Relaxed structures: P63mc CdSe(10-10) on I4/mmm Ba2SnO4(001)

3 cells of CdSe(10-10) on 5 of Ba2SnO4(001), with [1-210] along [010]; the film is strained by −2.0% and −4.3% in the plane and +3.5% along its normal. The learned potential PET-MAD placed the film on the substrate, for up to three pairs of terminations. DFT then relaxed up to 6 Å on each side of the interface, with the rest of the substrate held and the rest of the film rigid, and the same atoms of each slab alone.

The interface (30 Ba, 36 Cd, 60 O, 36 Se and 15 Sn atoms), relaxed in r2SCAN+rVV10:
177
Lattice="4.1438 0 0 0 20.719 0 0 0 56" pbc="T T F"
O 4.139 0.004 7.601
O 4.139 4.147 7.601
O 4.139 8.291 7.601
O 4.139 12.435 7.601
O 4.139 16.579 7.601
Ba 2.072 2.072 7.698
Ba 2.072 6.216 7.698
Ba 2.072 10.36 7.698
Ba 2.072 14.504 7.698
Ba 2.072 18.647 7.698
O 2.069 0.001 9.643
Sn 4.14 0.001 9.64
O 4.142 2.074 9.643
O 2.069 4.144 9.643
Sn 4.14 4.145 9.64
O 4.142 6.217 9.643
O 2.069 8.288 9.643
Sn 4.14 8.289 9.64
O 4.142 10.361 9.643
O 2.069 12.432 9.643
Sn 4.14 12.432 9.64
O 4.142 14.505 9.643
O 2.069 16.576 9.643
Sn 4.14 16.576 9.64
O 4.142 18.649 9.643
Ba 2.067 2.071 11.585
Ba 2.067 6.215 11.585
Ba 2.067 10.359 11.585
Ba 2.067 14.503 11.585
Ba 2.067 18.647 11.585
O 4.143 0.005 11.709
O 4.143 4.149 11.709
O 4.143 8.293 11.709
O 4.143 12.436 11.709
O 4.143 16.58 11.709
O 2.072 2.072 14.205
O 2.072 6.216 14.205
O 2.072 10.36 14.205
O 2.072 14.503 14.205
O 2.072 18.647 14.205
Ba 0 0 14.33
Ba 0 4.144 14.33
Ba 0 8.288 14.33
Ba 0 12.431 14.33
Ba 0 16.575 14.33
O 2.072 0 16.276
O 0 2.072 16.276
Sn 2.072 2.072 16.276
O 2.072 4.144 16.276
O 0 6.216 16.276
Sn 2.072 6.216 16.276
O 2.072 8.288 16.276
O 0 10.36 16.276
Sn 2.072 10.36 16.276
O 2.072 12.431 16.276
O 0 14.503 16.276
Sn 2.072 14.503 16.276
O 2.072 16.575 16.276
O 0 18.647 16.276
Sn 2.072 18.647 16.276
Ba 0 0 18.223
Ba 0 4.144 18.223
Ba 0 8.288 18.223
Ba 0 12.431 18.223
Ba 0 16.575 18.223
O 2.072 2.072 18.347
O 2.072 6.216 18.347
O 2.072 10.36 18.347
O 2.072 14.503 18.347
O 2.072 18.647 18.347
O 0.002 4.121 20.728
O 0.002 12.371 20.782
Ba 2.073 6.284 20.945
O 0.002 8.351 20.868
O 0.002 16.723 20.942
Ba 2.074 2.008 20.974
Ba 2.074 10.319 20.969
Ba 2.074 14.549 20.965
O 0.002 20.593 20.964
Ba 2.073 18.649 21.069
O 2.074 4.147 22.737
Sn 0.002 4.171 22.741
O 0.002 14.52 22.739
O 0.002 2.056 22.84
O 0.002 6.26 22.791
Sn 0.002 12.422 22.815
O 2.074 12.416 22.802
Sn 0.002 0.018 23.05
Sn 0.002 8.286 22.966
O 2.074 8.294 23.022
O 0.002 10.333 22.992
Sn 0.002 16.557 23.024
O 2.074 16.598 23.061
O 2.074 20.699 23.091
O 0.002 18.643 23.265
O 0.003 4.227 24.703
O 0.002 12.529 24.804
Ba 2.074 14.314 24.833
Ba 2.074 2.344 24.863
Ba 2.075 6.107 24.895
Ba 2.073 10.478 24.906
O 0.002 8.131 25.083
O 0.002 16.226 25.099
Ba 2.074 18.672 25.067
O 0.002 0.226 25.154
Cd 0.002 0.795 27.301
Cd 0.001 8.279 27.325
Cd 0.002 15.814 27.336
Se 4.143 3.549 27.51
Se 0 10.878 27.552
Se 0.002 18.339 27.693
Se 2.074 14.494 28.451
Se 2.073 7.196 28.582
Cd 2.071 4.47 28.721
Cd 2.072 11.774 28.829
Se 2.074 0.608 28.878
Cd 2.074 18.763 29.231
Cd 2.073 8.16 31.133
Cd 2.073 14.97 31.119
Se 2.073 4.052 31.299
Se 2.073 10.844 31.269
Cd 2.073 1.473 31.358
Se 2.073 17.589 31.474
Cd 0.001 4.83 32.605
Cd 0.001 11.736 32.605
Cd 0.001 18.643 32.605
Se 0.001 0.55 32.659
Se 0.001 7.456 32.659
Se 0.001 14.362 32.659
Se 0.002 4 35.108
Se 0.002 10.906 35.108
Se 0.002 17.813 35.108
Cd 0.001 1.375 35.163
Cd 0.001 8.282 35.163
Cd 0.001 15.188 35.163
Se 2.073 0.55 36.54
Cd 2.073 4.83 36.485
Se 2.073 7.456 36.54
Cd 2.073 11.736 36.485
Se 2.073 14.362 36.54
Cd 2.073 18.643 36.485
Cd 2.073 1.375 39.044
Se 2.074 4 38.989
Cd 2.073 8.282 39.044
Se 2.074 10.906 38.989
Cd 2.073 15.188 39.044
Se 2.074 17.813 38.989
Se 0.001 0.55 40.421
Cd 0.001 4.83 40.366
Se 0.001 7.456 40.421
Cd 0.001 11.736 40.366
Se 0.001 14.362 40.421
Cd 0.001 18.643 40.366
Cd 0.001 1.375 42.925
Se 0.002 4 42.87
Cd 0.001 8.282 42.925
Se 0.002 10.906 42.87
Cd 0.001 15.188 42.925
Se 0.002 17.813 42.87
Cd 2.075 4.9 44.175
Cd 2.075 11.806 44.175
Cd 2.075 18.713 44.175
Se 2.073 0.61 44.352
Se 2.073 7.516 44.352
Se 2.073 14.422 44.352
Se 2.075 4.043 46.675
Se 2.075 10.949 46.675
Se 2.075 17.856 46.675
Cd 2.078 1.37 46.929
Cd 2.078 8.277 46.929
Cd 2.078 15.183 46.929
Cd 0.003 5.365 47.462
Cd 0.003 12.272 47.462
Cd 0.003 19.178 47.462
Se 0.005 0.78 48.407
Se 0.005 7.686 48.407
Se 0.005 14.593 48.407

The strained slab of P63mc CdSe(10-10) alone (36 Cd and 36 Se atoms), relaxed in r2SCAN+rVV10:
72
Lattice="4.1438 0 0 0 20.719 0 0 0 34.56" pbc="T T F"
Se 0.005 4.241 6.639
Se 0.004 11.147 6.638
Se 0.004 18.053 6.639
Cd 0.003 1.92 7.584
Cd 0.001 8.825 7.584
Cd 0.001 15.732 7.584
Cd 2.077 4.832 8.114
Cd 2.076 11.738 8.113
Cd 2.076 18.644 8.113
Se 2.073 0.596 8.373
Se 2.073 7.503 8.374
Se 2.073 14.409 8.374
Se 2.073 4.07 10.691
Se 2.073 10.977 10.691
Se 2.073 17.884 10.691
Cd 2.074 1.455 10.871
Cd 2.074 8.362 10.871
Cd 2.074 15.269 10.871
Cd 0.001 4.834 12.12
Cd 0.001 11.741 12.12
Cd 0.001 18.647 12.12
Se 0.001 0.554 12.174
Se 0.001 7.46 12.174
Se 0.001 14.367 12.174
Se 0.002 4.004 14.623
Se 0.002 10.911 14.623
Se 0.002 17.817 14.623
Cd 0.001 1.38 14.678
Cd 0.001 8.286 14.678
Cd 0.001 15.193 14.678
Cd 2.073 4.834 16.001
Cd 2.073 11.741 16.001
Cd 2.073 18.647 16.001
Se 2.073 0.554 16.055
Se 2.073 7.46 16.055
Se 2.073 14.367 16.055
Se 2.074 4.004 18.504
Se 2.074 10.911 18.504
Se 2.074 17.817 18.504
Cd 2.073 1.38 18.559
Cd 2.073 8.286 18.559
Cd 2.073 15.193 18.559
Se 0.001 0.554 19.936
Cd 0.001 4.834 19.881
Se 0.001 7.46 19.936
Cd 0.001 11.741 19.881
Se 0.001 14.367 19.936
Cd 0.001 18.647 19.881
Cd 0.001 1.38 22.44
Se 0.002 4.004 22.385
Cd 0.001 8.286 22.44
Se 0.002 10.911 22.385
Cd 0.001 15.193 22.44
Se 0.002 17.817 22.385
Cd 2.075 4.904 23.69
Cd 2.075 11.81 23.69
Cd 2.075 18.717 23.69
Se 2.073 0.614 23.868
Se 2.073 7.521 23.868
Se 2.073 14.427 23.868
Se 2.075 4.047 26.19
Se 2.075 10.954 26.19
Se 2.075 17.86 26.19
Cd 2.077 1.374 26.445
Cd 2.077 8.281 26.445
Cd 2.077 15.187 26.445
Cd 0.003 5.37 26.977
Cd 0.003 12.276 26.977
Cd 0.003 19.182 26.977
Se 0.005 0.784 27.922
Se 0.005 7.691 27.922
Se 0.005 14.597 27.922
